Relaxed surfaces of Bi14S8Te13 (R3)

Miller indices refer to the conventional cell with roughly a = 11.0 Å, c = 29.4 Å. A slab's termination, or an adsorbate's site, needn't be the most stable one. Unless it was free, the lattice is the bulk crystal's, which may come from another functional.

A (0001) slab (28 Bi, 16 S and 26 Te atoms), relaxed in r2SCAN+rVV10 with the first 28 atoms held:
70
Lattice="11.0472 0 0 -5.5236 9.5672 0 0 0 31.1702" pbc="T T F"
Bi 6.317 0.919 12.417
Bi -0.809 2.27 12.432
Bi 3.161 3.637 12.417
Bi 7.093 5.011 12.417
Bi 0 6.378 12.43
Bi 3.962 7.731 12.432
Bi -3.153 9.133 12.432
Te 0 0 14.204
Te 3.974 1.39 14.207
Te 7.857 2.747 14.207
Te 0.78 4.091 14.186
Te 4.74 5.431 14.207
Te -2.371 6.846 14.186
Te 1.591 8.198 14.186
Te 8.668 0.489 16.968
Te 1.613 1.816 16.968
Te -1.6 4.547 16.963
Te 2.386 5.908 16.963
Te 6.289 7.262 16.968
Te -0.785 8.679 16.963
S 5.524 3.189 17.36
Bi 6.284 0.98 18.739
Bi -0.765 2.287 18.725
Bi 3.23 3.635 18.739
Bi 7.056 4.953 18.739
Bi 0 6.378 18.728
Bi 3.925 7.761 18.725
Bi -3.16 9.086 18.725
Te 6.289 0.877 7.067
Te -0.781 2.311 7.063
Te 3.138 3.683 7.067
Te 7.144 5.008 7.067
Te 3.913 7.735 7.063
Te -3.131 9.088 7.063
S 0 6.378 7.521
Bi 0 0 8.855
Bi 3.925 1.382 8.854
Bi 7.888 2.708 8.854
Bi 0.767 4.159 8.892
Bi 4.758 5.477 8.854
Bi -2.306 6.823 8.892
Bi 1.538 8.152 8.892
S 8.682 0.409 10.637
S 1.537 1.844 10.637
S 5.524 3.189 10.645
S 6.352 7.315 10.637
S -1.59 4.537 10.661
S 2.39 5.921 10.661
S -0.8 8.676 10.661
S 0 0 20.524
S 3.936 1.358 20.525
S 7.903 2.73 20.525
S 0.839 4.107 20.492
S 4.731 5.479 20.525
S -2.387 6.787 20.492
S 1.547 8.241 20.492
Bi 8.683 0.451 22.282
Bi 1.573 1.822 22.282
Bi 5.524 3.189 22.3
Bi -1.573 4.555 22.284
Bi 2.366 5.927 22.284
Bi 6.315 7.294 22.282
Bi -0.792 8.652 22.284
Te 6.304 0.9 24.09
Te -0.793 2.276 24.094
Te 3.151 3.657 24.09
Te 7.115 5.009 24.09
Te 0 6.378 24.095
Te 3.949 7.743 24.094
Te -3.156 9.116 24.094

A (0001) slab (42 Bi, 24 S and 39 Te atoms), relaxed in r2SCAN+rVV10 with the first 35 atoms held:
105
Lattice="11.0472 0 0 -5.5236 9.5672 0 0 0 40.9033" pbc="T T F"
Te 8.668 0.489 16.968
Te 1.613 1.816 16.968
Te -1.6 4.547 16.963
Te 2.386 5.908 16.963
Te 6.289 7.262 16.968
Te -0.785 8.679 16.963
S 5.524 3.189 17.36
Bi 6.284 0.98 18.739
Bi -0.765 2.287 18.725
Bi 3.23 3.635 18.739
Bi 7.056 4.953 18.739
Bi 0 6.378 18.728
Bi 3.925 7.761 18.725
Bi -3.16 9.086 18.725
S 0 0 20.444
S 0.843 4.122 20.427
S -2.375 6.777 20.427
S 1.533 8.236 20.427
S 3.937 1.35 20.452
S 7.909 2.735 20.452
S 4.724 5.482 20.452
Bi 8.685 0.448 22.15
Bi 1.569 1.822 22.15
Bi 6.317 7.297 22.15
Bi 5.524 3.189 22.164
Bi -1.562 4.542 22.165
Bi 2.371 5.943 22.165
Bi -0.809 8.648 22.165
Te 6.304 0.902 23.919
Te -0.784 2.242 23.94
Te 3.152 3.657 23.919
Te 7.115 5.009 23.919
Te 0 6.378 23.937
Te 3.974 7.768 23.94
Te -3.191 9.125 23.94
Te 6.29 0.875 6.639
Te -0.78 2.313 6.635
Te 3.136 3.683 6.639
Te 7.145 5.01 6.639
Te 3.911 7.735 6.635
Te -3.13 9.086 6.635
S 0 6.378 7.103
Bi 0 0 8.422
Bi 3.925 1.383 8.423
Bi 7.887 2.708 8.423
Bi 4.759 5.477 8.423
Bi 0.768 4.158 8.472
Bi -2.307 6.823 8.472
Bi 1.539 8.154 8.472
S 8.682 0.417 10.211
S 1.543 1.84 10.211
S 5.524 3.189 10.224
S -1.591 4.536 10.237
S 2.391 5.922 10.237
S 6.345 7.31 10.211
S -0.8 8.677 10.237
Bi 6.315 0.922 11.989
Bi -0.799 2.27 11.998
Bi 3.164 3.637 11.989
Bi 7.091 5.008 11.989
Bi 0 6.378 12.005
Bi 3.958 7.74 11.998
Bi -3.158 9.124 11.998
Te 0 0 13.818
Te 3.964 1.377 13.813
Te 7.873 2.744 13.813
Te 0.785 4.092 13.799
Te 4.734 5.446 13.813
Te -2.372 6.842 13.799
Te 1.588 8.201 13.799
Te 3.915 1.357 27.082
Te 7.914 2.712 27.082
Te 0.768 4.066 27.084
Te 4.741 5.498 27.082
Te -2.386 6.87 27.084
Te 1.619 8.199 27.084
S 0 0 27.518
Bi 8.745 0.442 28.911
Bi 1.534 1.773 28.911
Bi 5.524 3.189 28.876
Bi -1.598 4.572 28.88
Bi 2.363 5.897 28.88
Bi 6.292 7.352 28.911
Bi -0.765 8.665 28.88
S 6.35 0.921 30.652
S -0.795 2.297 30.682
S 3.146 3.608 30.652
S 7.075 5.038 30.652
S 0 6.378 30.674
S 3.932 7.73 30.682
S -3.136 9.107 30.682
Bi 3.951 1.368 32.441
Bi 7.887 2.738 32.441
Bi 0.791 4.107 32.442
Bi 4.733 5.461 32.441
Bi -2.362 6.829 32.442
Bi 1.571 8.198 32.442
Bi 0 0 32.461
Te 8.674 0.466 34.247
Te 1.59 1.822 34.247
Te 6.307 7.279 34.247
Te 5.524 3.189 34.256
Te -1.573 4.552 34.252
Te 2.368 5.929 34.252
Te -0.795 8.653 34.252
